Relaxed structures from a DFT study of Zn on W's site at the top of the slip by 1/2[1-11] on (110) in W (Im-3m)

They can include metastable forms and reference structures, such as a clean host or a free molecule. Learned potentials proposed many of the starting structures, and made any amorphous part.

A guest at one site (W119Zn), relaxed in r2SCAN with the slip held:
120
Lattice="7.3183 -5.1748 0 1.8296 10.3497 0 0.4574 -1.2937 22.5901" pbc="T T T"
W 5.489 -3.882 1.031
W 1.829 -1.294 1.03
W 4.575 -1.294 1.029
W 7.318 -1.294 1.03
W 0.915 1.294 1.031
W 3.659 1.293 1.031
W 6.403 1.294 1.032
W 2.745 3.882 1.028
W 5.488 3.881 1.03
W 8.233 3.881 1.029
W 1.83 6.468 1.031
W 4.575 6.47 1.033
W 7.32 -5.175 3.276
W 3.659 -2.587 3.275
W 6.401 -2.586 3.275
W 2.747 -0.001 3.275
W 5.489 0 3.275
W 8.235 -0.001 3.275
W 1.829 2.587 3.276
W 4.572 2.588 3.276
W 7.318 2.588 3.274
W 3.659 5.174 3.275
W 6.405 5.174 3.276
W 2.742 7.763 3.275
W 5.486 -3.879 5.515
W 1.834 -1.297 5.515
W 4.574 -1.294 5.531
W 7.314 -1.291 5.515
W 0.915 1.294 5.509
W 3.661 1.292 5.515
W 6.403 1.295 5.513
W 2.744 3.882 5.515
W 5.489 3.881 5.519
W 8.234 3.88 5.514
W 1.829 6.469 5.516
W 4.574 6.467 5.513
W 7.308 -5.186 7.74
W 3.666 -2.591 7.749
W 5.484 0.005 7.749
W 8.229 0.004 7.749
W 1.839 2.599 7.739
W 2.748 7.758 7.749
W 6.43 -2.607 7.769
W 2.717 0.02 7.769
W 4.578 2.584 7.751
W 7.319 2.583 7.753
W 3.66 5.179 7.752
W 6.399 5.177 7.75
Zn 0.917 1.296 9.947
W 5.492 -3.874 10.02
W 1.837 -1.325 9.98
W 4.574 -1.291 9.96
W 7.31 -1.266 9.982
W 3.656 1.284 10.021
W 6.425 1.296 10.003
W 2.718 3.855 9.981
W 5.487 3.882 9.984
W 8.258 3.909 9.983
W 1.831 6.467 10.009
W 4.552 6.467 10.001
W 6.861 -3.866 12.353
W 3.197 -1.277 12.399
W 5.953 -1.309 12.405
W 2.283 1.278 12.353
W 5.032 1.299 12.434
W 7.768 1.286 12.44
W 1.385 3.91 12.434
W 4.119 3.882 12.413
W 6.859 3.878 12.415
W 3.211 6.477 12.438
W 5.947 6.462 12.434
W 2.272 9.027 12.435
W 5.037 -2.59 14.644
W 7.777 -2.594 14.643
W 1.371 0.006 14.642
W 4.109 0.003 14.644
W 6.861 -0.003 14.668
W 3.198 2.593 14.655
W 5.943 2.59 14.663
W 8.689 2.588 14.668
W 2.291 5.173 14.667
W 5.033 5.174 14.662
W 7.781 5.17 14.655
W 4.117 7.765 14.668
W 6.861 -3.879 16.886
W 3.203 -1.293 16.889
W 5.944 -1.294 16.889
W 2.286 1.292 16.887
W 5.029 1.294 16.894
W 7.774 1.293 16.897
W 1.372 3.879 16.895
W 4.116 3.88 16.895
W 6.862 3.883 16.895
W 3.203 6.47 16.897
W 5.948 6.468 16.894
W 2.288 9.058 16.896
W 5.032 -2.587 19.134
W 7.774 -2.589 19.133
W 1.373 0.002 19.132
W 4.116 0 19.134
W 6.861 -0.001 19.134
W 3.202 2.588 19.135
W 5.945 2.586 19.135
W 8.691 2.588 19.135
W 2.286 5.174 19.135
W 5.032 5.176 19.134
W 7.776 5.175 19.135
W 4.117 7.762 19.135
W 6.862 -3.882 21.379
W 3.201 -1.293 21.379
W 5.946 -1.295 21.379
W 2.287 1.294 21.38
W 5.032 1.293 21.378
W 7.776 1.293 21.38
W 1.371 3.881 21.379
W 4.116 3.881 21.38
W 6.86 3.882 21.38
W 3.203 6.469 21.38
W 5.946 6.468 21.38
W 2.287 9.056 21.379

A guest at one site (W119Zn), relaxed in r2SCAN with the slip held:
120
Lattice="7.3183 -5.1748 0 1.8296 10.3497 0 0.4574 -1.2937 22.5901" pbc="T T T"
W 5.487 -3.88 1.033
W 1.831 -1.295 1.033
W 4.574 -1.294 1.03
W 7.32 -1.295 1.031
W 0.914 1.293 1.032
W 3.657 1.295 1.032
W 6.403 1.294 1.031
W 2.745 3.881 1.031
W 5.491 3.88 1.032
W 8.234 3.882 1.032
W 1.828 6.471 1.032
W 4.575 6.469 1.03
W 7.319 -5.175 3.273
W 3.659 -2.587 3.29
W 6.401 -2.586 3.27
W 2.746 -0.002 3.271
W 5.49 0.001 3.272
W 8.232 0 3.276
W 1.829 2.587 3.275
W 4.573 2.588 3.276
W 7.318 2.588 3.275
W 3.658 5.175 3.272
W 6.402 5.177 3.271
W 2.747 7.76 3.27
W 5.508 -3.897 5.54
W 1.811 -1.279 5.541
W 4.573 -1.295 5.507
W 7.315 -1.29 5.511
W 0.922 1.304 5.499
W 3.663 1.291 5.512
W 6.401 1.289 5.513
W 2.747 3.886 5.513
W 5.484 3.884 5.512
W 8.228 3.872 5.497
W 1.832 6.465 5.511
W 4.574 6.47 5.507
Zn 7.315 -5.177 7.743
W 3.659 -2.588 7.74
W 6.395 -2.563 7.745
W 2.769 0.001 7.75
W 5.496 0.004 7.747
W 8.234 0 7.748
W 1.812 2.567 7.737
W 4.574 2.588 7.746
W 7.335 2.609 7.738
W 3.652 5.17 7.747
W 2.755 7.739 7.746
W 6.379 5.175 7.751
W 5.508 -3.902 9.934
W 1.812 -1.275 9.937
W 4.563 -1.297 10.003
W 7.32 -1.29 9.989
W 0.908 1.32 10.007
W 3.668 1.293 9.981
W 6.4 1.296 9.984
W 2.748 3.879 9.986
W 5.48 3.882 9.984
W 8.24 3.857 10.007
W 1.826 6.466 9.987
W 4.585 6.471 10.004
W 6.861 -3.878 12.411
W 3.192 -1.3 12.404
W 5.948 -1.285 12.427
W 2.288 1.291 12.419
W 5.03 1.291 12.421
W 7.778 1.296 12.416
W 1.371 3.878 12.417
W 4.119 3.885 12.423
W 6.86 3.881 12.423
W 3.2 6.462 12.426
W 5.957 6.476 12.402
W 2.283 9.053 12.411
W 5.03 -2.587 14.658
W 7.777 -2.589 14.662
W 1.373 -0.002 14.656
W 4.117 0 14.662
W 6.863 0 14.663
W 3.201 2.587 14.661
W 5.947 2.588 14.662
W 8.691 2.589 14.663
W 2.285 5.174 14.663
W 5.03 5.175 14.663
W 7.775 5.178 14.657
W 4.117 7.761 14.657
W 6.861 -3.881 16.894
W 3.201 -1.294 16.895
W 5.946 -1.294 16.896
W 2.287 1.293 16.896
W 5.031 1.294 16.896
W 7.775 1.294 16.898
W 1.372 3.88 16.897
W 4.117 3.881 16.896
W 6.861 3.882 16.896
W 3.202 6.469 16.898
W 5.946 6.469 16.895
W 2.287 9.056 16.894
W 5.031 -2.587 19.136
W 7.775 -2.587 19.137
W 1.372 0 19.136
W 4.117 0 19.136
W 6.861 0 19.136
W 3.202 2.586 19.136
W 5.945 2.588 19.137
W 8.69 2.588 19.137
W 2.288 5.175 19.137
W 5.032 5.175 19.137
W 7.776 5.175 19.135
W 4.117 7.763 19.136
W 6.861 -3.882 21.382
W 3.201 -1.293 21.381
W 5.945 -1.294 21.383
W 2.287 1.294 21.38
W 5.031 1.293 21.381
W 7.776 1.293 21.38
W 1.372 3.881 21.381
W 4.117 3.881 21.383
W 6.861 3.881 21.381
W 3.202 6.469 21.381
W 5.947 6.468 21.38
W 2.288 9.056 21.382

A guest at one site (W119Zn), relaxed in r2SCAN with the slip held:
120
Lattice="7.3183 -5.1748 0 1.8296 10.3497 0 0.4574 -1.2937 22.5901" pbc="T T T"
W 5.487 -3.88 1.028
W 1.833 -1.295 1.027
W 4.574 -1.293 1.047
W 7.315 -1.293 1.027
W 0.915 1.294 1.027
W 3.661 1.292 1.027
W 6.404 1.294 1.029
W 2.744 3.88 1.035
W 5.489 3.881 1.034
W 8.233 3.883 1.035
W 1.829 6.468 1.034
W 4.573 6.468 1.029
W 7.309 -5.187 3.252
W 3.659 -2.585 3.266
W 6.425 -2.603 3.296
W 2.724 0.015 3.297
W 5.489 -0.002 3.265
W 8.23 0.003 3.273
W 1.838 2.598 3.251
W 4.579 2.585 3.273
W 7.313 2.582 3.275
W 3.664 5.18 3.275
W 6.399 5.178 3.273
W 2.747 7.76 3.273
W 5.464 -3.879 5.512
W 1.839 -1.313 5.51
W 4.574 -1.293 5.509
W 7.309 -1.275 5.511
Zn 0.916 1.296 5.505
W 3.683 1.291 5.51
W 6.409 1.299 5.509
W 2.728 3.858 5.507
W 5.489 3.88 5.513
W 8.249 3.905 5.507
W 1.829 6.468 5.51
W 4.569 6.463 5.51
W 6.427 -2.605 7.713
W 2.72 0.017 7.713
W 8.232 0.002 7.741
W 4.578 2.585 7.74
W 7.317 2.582 7.742
W 3.661 5.18 7.742
W 6.399 5.178 7.74
W 2.745 7.76 7.741
W 7.316 -5.182 7.764
W 3.661 -2.586 7.752
W 5.487 -0.001 7.752
W 1.832 2.595 7.762
W 5.491 -3.885 9.994
W 1.839 -1.292 9.988
W 4.575 -1.293 9.955
W 7.309 -1.295 9.988
W 0.915 1.293 9.989
W 3.658 1.297 9.993
W 6.403 1.294 9.986
W 2.748 3.88 9.979
W 5.487 3.882 9.974
W 8.229 3.882 9.977
W 1.83 6.468 9.981
W 4.574 6.469 9.987
W 6.86 -3.881 12.424
W 3.205 -1.293 12.416
W 5.943 -1.296 12.417
W 2.287 1.295 12.423
W 5.033 1.295 12.423
W 7.778 1.292 12.419
W 1.37 3.881 12.42
W 4.114 3.879 12.413
W 6.864 3.882 12.412
W 3.2 6.471 12.421
W 5.943 6.467 12.426
W 2.29 9.057 12.421
W 5.031 -2.587 14.664
W 7.774 -2.588 14.663
W 1.373 0 14.662
W 4.117 -0.001 14.663
W 6.861 -0.001 14.663
W 3.202 2.588 14.664
W 5.946 2.588 14.66
W 8.689 2.589 14.663
W 2.287 5.174 14.662
W 5.032 5.174 14.661
W 7.775 5.174 14.663
W 4.117 7.763 14.663
W 6.861 -3.882 16.897
W 3.202 -1.294 16.897
W 5.946 -1.293 16.898
W 2.286 1.294 16.898
W 5.033 1.293 16.897
W 7.776 1.294 16.897
W 1.371 3.882 16.898
W 4.117 3.88 16.897
W 6.859 3.882 16.898
W 3.203 6.468 16.897
W 5.946 6.469 16.898
W 2.287 9.056 16.898
W 5.031 -2.588 19.137
W 7.776 -2.587 19.139
W 1.372 0 19.139
W 4.116 0 19.139
W 6.861 0 19.141
W 3.202 2.588 19.136
W 5.946 2.587 19.137
W 8.69 2.587 19.136
W 2.288 5.175 19.138
W 5.031 5.175 19.141
W 7.776 5.174 19.138
W 4.116 7.762 19.139
W 6.859 -3.88 21.384
W 3.205 -1.295 21.383
W 5.945 -1.294 21.381
W 2.286 1.294 21.383
W 5.029 1.296 21.383
W 7.776 1.293 21.381
W 1.374 3.879 21.383
W 4.117 3.882 21.381
W 6.863 3.88 21.382
W 3.199 6.47 21.383
W 5.947 6.469 21.382
W 2.287 9.056 21.383

A guest at one site (W119Zn), relaxed in r2SCAN with the slip held:
120
Lattice="7.3183 -5.1748 0 1.8296 10.3497 0 0.4574 -1.2937 22.5901" pbc="T T T"
W 4.574 -1.296 1.023
W 7.316 -1.291 1.032
W 0.924 1.305 1.011
W 3.663 1.292 1.031
W 6.399 1.288 1.032
W 2.749 3.887 1.032
W 5.485 3.883 1.031
W 8.225 3.871 1.011
W 1.831 6.466 1.031
W 4.574 6.47 1.023
W 5.51 -3.897 1.057
W 1.807 -1.278 1.058
Zn 7.317 -5.178 3.271
W 3.659 -2.587 3.271
W 6.395 -2.568 3.271
W 2.771 -0.002 3.269
W 5.494 0.007 3.271
W 8.234 0 3.272
W 1.813 2.562 3.271
W 4.574 2.588 3.272
W 7.335 2.614 3.271
W 3.654 5.167 3.272
W 6.378 5.179 3.27
W 2.753 7.743 3.272
W 5.51 -3.897 5.481
W 1.808 -1.278 5.481
W 4.574 -1.296 5.515
W 7.316 -1.292 5.507
W 0.924 1.305 5.528
W 3.663 1.292 5.508
W 6.4 1.289 5.507
W 2.748 3.886 5.507
W 5.485 3.883 5.508
W 8.224 3.87 5.528
W 1.832 6.467 5.507
W 4.574 6.471 5.516
W 7.319 -5.175 7.743
W 3.659 -2.587 7.723
W 6.4 -2.586 7.747
W 2.747 -0.004 7.746
W 5.489 0 7.741
W 8.233 0 7.74
W 1.831 2.586 7.738
W 4.574 2.588 7.739
W 7.317 2.588 7.739
W 3.659 5.176 7.742
W 6.401 5.179 7.747
W 2.748 7.761 7.748
W 5.487 -3.881 9.98
W 1.832 -1.295 9.98
W 4.574 -1.295 9.987
W 7.321 -1.296 9.981
W 0.913 1.293 9.982
W 3.658 1.296 9.983
W 6.404 1.295 9.984
W 2.743 3.882 9.984
W 5.49 3.88 9.982
W 8.235 3.881 9.982
W 1.828 6.472 9.983
W 4.574 6.469 9.987
W 6.861 -3.879 12.42
W 3.2 -1.292 12.423
W 5.945 -1.293 12.417
W 2.287 1.293 12.421
W 5.032 1.293 12.419
W 7.776 1.291 12.421
W 1.373 3.88 12.419
W 4.116 3.881 12.419
W 6.86 3.882 12.421
W 3.203 6.47 12.422
W 5.947 6.468 12.422
W 2.288 9.057 12.419
W 5.031 -2.588 14.664
W 7.774 -2.586 14.663
W 1.371 0 14.663
W 4.118 0 14.663
W 6.861 0 14.662
W 3.202 2.587 14.663
W 5.945 2.588 14.665
W 8.69 2.587 14.662
W 2.288 5.175 14.663
W 5.032 5.175 14.663
W 7.776 5.174 14.662
W 4.117 7.763 14.663
W 6.861 -3.881 16.9
W 3.2 -1.293 16.899
W 5.946 -1.294 16.901
W 2.287 1.295 16.897
W 5.032 1.293 16.898
W 7.776 1.293 16.897
W 1.372 3.881 16.898
W 4.116 3.882 16.901
W 6.862 3.88 16.899
W 3.201 6.469 16.899
W 5.946 6.468 16.898
W 2.287 9.056 16.899
W 5.031 -2.587 19.139
W 7.778 -2.588 19.14
W 1.371 -0.001 19.14
W 4.114 0.001 19.14
W 6.861 0 19.139
W 3.202 2.587 19.139
W 5.948 2.586 19.14
W 8.691 2.588 19.14
W 2.285 5.177 19.14
W 5.032 5.175 19.139
W 7.774 5.176 19.141
W 4.119 7.76 19.14
W 6.858 -3.88 21.378
W 3.205 -1.296 21.379
W 5.947 -1.294 21.381
W 2.286 1.293 21.384
W 5.031 1.294 21.385
W 7.776 1.294 21.384
W 1.372 3.881 21.385
W 4.116 3.881 21.381
W 6.858 3.883 21.379
W 3.205 6.467 21.379
W 5.946 6.468 21.399
W 2.287 9.056 21.379

A guest at one site (W119Zn), relaxed in r2SCAN with the slip held:
120
Lattice="7.3183 -5.1748 0 1.8296 10.3497 0 0.4574 -1.2937 22.5901" pbc="T T T"
W 5.463 -3.879 1.029
W 1.839 -1.314 1.028
W 4.574 -1.294 1.028
W 7.308 -1.274 1.029
Zn 0.917 1.298 1.028
W 3.684 1.29 1.027
W 6.409 1.3 1.028
W 2.727 3.855 1.028
W 5.488 3.88 1.028
W 8.251 3.907 1.028
W 1.829 6.468 1.029
W 4.569 6.462 1.029
W 6.425 -2.603 3.244
W 2.723 0.015 3.244
W 7.309 -5.186 3.288
W 3.659 -2.585 3.276
W 5.489 -0.001 3.276
W 8.231 0.002 3.269
W 1.839 2.598 3.288
W 4.578 2.585 3.269
W 7.314 2.582 3.268
W 3.663 5.18 3.268
W 6.399 5.177 3.269
W 2.747 7.76 3.268
W 5.486 -3.878 5.511
W 1.832 -1.294 5.511
W 4.574 -1.294 5.491
W 7.316 -1.293 5.511
W 0.914 1.294 5.511
W 3.662 1.291 5.51
W 6.403 1.294 5.509
W 2.744 3.88 5.505
W 5.489 3.881 5.504
W 8.233 3.882 5.504
W 1.83 6.468 5.505
W 4.574 6.468 5.508
W 7.319 -5.173 7.741
W 3.659 -2.586 7.743
W 6.401 -2.586 7.741
W 2.747 -0.002 7.739
W 5.489 -0.001 7.743
W 8.235 -0.003 7.74
W 1.83 2.587 7.742
W 4.572 2.588 7.74
W 7.319 2.588 7.743
W 3.659 5.175 7.743
W 6.405 5.173 7.741
W 2.742 7.763 7.74
W 5.488 -3.881 9.984
W 1.829 -1.294 9.984
W 4.574 -1.293 9.985
W 7.319 -1.293 9.985
W 0.914 1.292 9.983
W 3.659 1.293 9.983
W 6.404 1.295 9.979
W 2.747 3.879 9.988
W 5.49 3.882 9.986
W 8.232 3.881 9.988
W 1.829 6.468 9.984
W 4.573 6.47 9.98
W 6.862 -3.88 12.422
W 3.203 -1.295 12.42
W 5.946 -1.293 12.423
W 2.287 1.294 12.422
W 5.033 1.294 12.42
W 7.776 1.291 12.42
W 1.371 3.883 12.424
W 4.116 3.882 12.423
W 6.86 3.881 12.425
W 3.202 6.468 12.421
W 5.946 6.466 12.42
W 2.286 9.057 12.424
W 5.031 -2.587 14.665
W 7.776 -2.588 14.666
W 1.372 0 14.666
W 4.116 0.001 14.664
W 6.86 0.001 14.668
W 3.202 2.588 14.664
W 5.946 2.587 14.664
W 8.691 2.587 14.664
W 2.287 5.176 14.664
W 5.032 5.175 14.669
W 7.776 5.174 14.665
W 4.117 7.762 14.664
W 6.859 -3.88 16.902
W 3.204 -1.295 16.902
W 5.946 -1.294 16.899
W 2.287 1.293 16.901
W 5.029 1.295 16.901
W 7.776 1.293 16.899
W 1.373 3.879 16.901
W 4.117 3.882 16.9
W 6.863 3.879 16.901
W 3.2 6.47 16.901
W 5.946 6.469 16.899
W 2.287 9.057 16.901
W 7.773 -2.586 19.135
W 1.372 0 19.136
W 4.119 -0.003 19.135
W 6.862 0.001 19.138
W 3.2 2.586 19.142
W 5.946 2.587 19.142
W 8.692 2.589 19.142
W 2.287 5.175 19.142
W 5.03 5.173 19.139
W 7.774 5.177 19.136
W 4.119 7.761 19.136
W 5.031 -2.587 19.156
W 6.885 -3.897 21.408
W 3.179 -1.278 21.408
W 5.946 -1.295 21.373
W 2.296 1.305 21.361
W 5.036 1.291 21.382
W 7.771 1.288 21.383
W 1.37 3.884 21.382
W 4.121 3.887 21.383
W 6.857 3.884 21.382
W 3.205 6.466 21.383
W 5.947 6.471 21.374
W 2.277 9.043 21.362
